Relaxed surfaces of AuAs2 (C2/c)

Miller indices refer to the conventional cell with roughly a = 7.3 Å, b = 6.6 Å, c = 6.6 Å, beta = 123.2°. A slab's termination, or an adsorbate's site, needn't be the most stable one. Unless it was free, the lattice is the bulk crystal's, which may come from another functional.

A (100) slab with CO2H added as an adsorbate (As12Au6CHO2), relaxed in r2SCAN with the first 10 atoms held:
22
Lattice="0 6.5326 0 -6.5562 0 0 0 0 20.9814" pbc="T T F"
As -2.071 0.77 5.611
As -5.349 5.762 5.611
Au -6.233 1.562 6.245
Au -2.955 4.971 6.245
As -3.734 2.424 6.467
As -0.456 4.109 6.467
As -3.424 2.487 8.903
As -0.146 4.045 8.903
Au -0.991 1.633 9.241
Au -4.269 4.899 9.241
As -5.109 0.788 9.592
As -1.84 5.758 9.571
As -4.778 0.854 12.032
As -1.419 5.773 11.996
Au -2.214 1.682 12.249
Au -5.595 4.853 12.242
As -3.175 4.032 12.481
As -6.4 2.496 12.926
O -3.27 4.013 14.36
O -1.369 5.164 14.812
C -2.363 4.569 15.149
H -2.647 4.415 16.201
